Relaxed structures: Pm-3m YPt3(100) on P-42m AgIn5Se8(001)

4 cells of YPt3(100) on 2 of AgIn5Se8(001), with [011] along [010]; the film is strained by +0.5% and +0.5% in the plane and −0.4% along its normal. The learned potential PET-MAD placed the film on the substrate, for up to three pairs of terminations. DFT then relaxed up to 6 Å on each side of the interface, with the rest of the substrate held and the rest of the film rigid, and the same atoms of each slab alone.

The interface (4 Ag, 20 In, 36 Pt, 32 Se and 12 Y atoms), relaxed in r2SCAN+rVV10:
104
Lattice="0 5.8092 0 -11.6184 0 0 0 0 48" pbc="T T F"
Ag -0.003 0.003 7.294
Se -7.252 1.457 7.431
Se -4.375 4.37 7.426
Se -1.731 1.735 7.491
Se -9.887 4.085 7.49
In -5.807 2.91 8.933
In -8.605 0.021 8.989
In -11.617 2.909 9.035
In -3.013 5.795 8.986
Se -10.284 1.287 10.665
Se -4.516 1.35 10.686
Se -7.105 4.465 10.688
Se -1.339 4.527 10.664
In -8.714 2.905 11.998
In -2.905 2.905 11.998
Se -7.115 1.306 13.305
Se -1.306 1.306 13.305
Se -10.313 4.504 13.305
Se -4.504 4.504 13.305
In -8.714 0 14.986
In -2.905 0 14.986
In -5.809 2.905 14.986
In 0 2.905 14.986
Se -10.017 1.601 16.501
Se -4.208 1.601 16.501
Se -7.41 4.208 16.501
Se -1.601 4.208 16.501
Ag -5.809 0 17.864
Ag 0 0 17.864
Se -7.41 1.601 19.228
Se -1.601 1.601 19.228
Se -10.017 4.208 19.228
Se -4.208 4.208 19.228
In -8.714 0 20.743
In -2.905 0 20.743
In -5.809 2.905 20.743
In 0 2.905 20.743
Se -10.313 1.306 22.424
Se -4.504 1.306 22.424
Se -7.115 4.504 22.424
Se -1.306 4.504 22.424
In -8.714 2.905 23.731
In -2.905 2.905 23.731
Se -4.445 4.584 24.945
Se -1.229 1.358 24.992
Se -7.148 1.534 25.27
Se -10.126 4.466 25.296
In -2.793 5.804 26.595
In -11.527 2.845 26.824
In -6.06 3.444 26.828
In -8.453 5.772 27.112
Se -4.298 1.67 27.936
Se -10.917 0.62 28.126
Se -1.995 3.825 28.116
Ag -6.071 5.621 28.497
Se -8.766 2.982 29.052
Pt -7.367 1.436 30.397
Pt -4.523 1.398 30.38
Pt -10.309 1.518 30.363
Pt -1.623 1.539 30.441
Pt -4.47 4.325 30.436
Pt -10.3 4.45 30.413
Pt -1.466 4.531 30.362
Pt -7.389 4.395 30.462
Y -8.868 0.02 32.422
Pt -5.954 0.028 32.408
Y -3.053 0.008 32.389
Pt -0.158 0.024 32.4
Y -5.952 2.912 32.408
Pt -3.08 2.905 32.426
Y -0.182 2.944 32.395
Pt -8.909 2.884 32.462
Pt -10.339 1.474 34.426
Pt -7.413 1.47 34.441
Pt -4.507 1.461 34.447
Pt -1.61 1.474 34.437
Pt -10.329 4.383 34.441
Pt -7.415 4.37 34.415
Pt -4.508 4.374 34.432
Pt -1.614 4.381 34.434
Pt -5.964 0.022 36.449
Pt -0.154 0.022 36.449
Pt -8.868 2.926 36.449
Pt -3.059 2.926 36.449
Y -8.869 0.021 36.471
Y -3.06 0.021 36.471
Y -5.964 2.926 36.471
Y -0.155 2.926 36.471
Pt -10.321 1.477 38.522
Pt -7.418 1.475 38.522
Pt -4.511 1.477 38.522
Pt -1.609 1.475 38.522
Pt -10.323 4.38 38.522
Pt -7.416 4.381 38.522
Pt -4.513 4.38 38.522
Pt -1.607 4.381 38.522
Pt -5.966 0.025 40.392
Pt -0.157 0.025 40.392
Pt -8.871 2.929 40.392
Pt -3.062 2.929 40.392
Y -8.872 0.024 40.694
Y -3.062 0.024 40.694
Y -5.967 2.929 40.694
Y -0.158 2.929 40.694

The strained slab of Pm-3m YPt3(100) alone (36 Pt and 12 Y atoms), relaxed in r2SCAN+rVV10:
48
Lattice="0 5.8092 0 -11.6184 0 0 0 0 24" pbc="T T F"
Pt -10.321 1.51 6.888
Pt -7.416 1.51 6.888
Pt -4.512 1.51 6.888
Pt -1.607 1.51 6.888
Pt -10.321 4.415 6.888
Pt -7.416 4.414 6.888
Pt -4.511 4.415 6.888
Pt -1.607 4.414 6.888
Y -8.871 0.056 8.827
Pt -5.967 0.057 8.847
Y -3.062 0.056 8.827
Pt -0.158 0.057 8.847
Pt -8.872 2.962 8.847
Y -5.966 2.961 8.827
Pt -3.063 2.962 8.847
Y -0.157 2.961 8.827
Pt -10.323 1.507 10.868
Pt -7.418 1.508 10.868
Pt -4.514 1.507 10.868
Pt -1.609 1.508 10.868
Pt -10.323 4.413 10.868
Pt -7.419 4.412 10.868
Pt -4.514 4.413 10.868
Pt -1.61 4.412 10.868
Y -8.87 0.055 12.889
Pt -5.965 0.055 12.867
Y -3.061 0.055 12.889
Pt -0.155 0.055 12.867
Pt -8.869 2.96 12.867
Y -5.965 2.959 12.889
Pt -3.06 2.96 12.867
Y -0.156 2.959 12.889
Pt -10.322 1.51 14.94
Pt -7.419 1.509 14.941
Pt -4.512 1.51 14.94
Pt -1.61 1.509 14.941
Pt -10.324 4.413 14.941
Pt -7.417 4.415 14.94
Pt -4.514 4.413 14.941
Pt -1.608 4.415 14.94
Pt -5.967 0.058 16.811
Pt -0.158 0.058 16.811
Pt -8.872 2.963 16.811
Pt -3.063 2.963 16.811
Y -8.873 0.058 17.113
Y -3.063 0.058 17.113
Y -5.968 2.962 17.113
Y -0.159 2.962 17.113

The strained slab of Pm-3m YPt3(100) alone (36 Pt and 12 Y atoms), relaxed in r2SCAN+rVV10:
48
Lattice="0 5.8092 0 -11.6184 0 0 0 0 24" pbc="T T F"
Y -8.31 0.614 6.972
Y -2.501 0.614 6.972
Y -11.214 3.518 6.972
Y -5.405 3.518 6.972
Pt -11.214 0.614 7.214
Pt -5.405 0.614 7.214
Pt -8.31 3.518 7.214
Pt -2.501 3.518 7.214
Pt -9.762 2.066 9.087
Pt -6.857 2.066 9.087
Pt -3.953 2.066 9.087
Pt -1.048 2.066 9.087
Pt -9.762 4.97 9.087
Pt -6.857 4.97 9.087
Pt -3.953 4.97 9.087
Pt -1.048 4.97 9.087
Pt -11.214 0.613 11.119
Y -8.31 0.613 11.114
Pt -5.405 0.613 11.119
Y -2.5 0.613 11.114
Y -11.214 3.518 11.114
Pt -8.31 3.518 11.119
Y -5.405 3.518 11.114
Pt -2.501 3.518 11.119
Pt -9.763 2.065 13.131
Pt -6.857 2.066 13.131
Pt -3.954 2.065 13.131
Pt -1.048 2.066 13.131
Pt -9.761 4.971 13.131
Pt -6.858 4.969 13.131
Pt -3.952 4.971 13.131
Pt -1.049 4.969 13.131
Pt -11.215 0.615 15.153
Y -8.308 0.615 15.174
Pt -5.406 0.615 15.153
Y -2.498 0.615 15.174
Y -11.212 3.52 15.174
Pt -8.31 3.519 15.153
Y -5.403 3.52 15.174
Pt -2.501 3.519 15.153
Pt -9.76 2.067 17.113
Pt -6.854 2.069 17.112
Pt -3.951 2.067 17.113
Pt -1.045 2.069 17.112
Pt -9.759 4.973 17.112
Pt -6.855 4.972 17.113
Pt -3.95 4.973 17.112
Pt -1.046 4.972 17.113
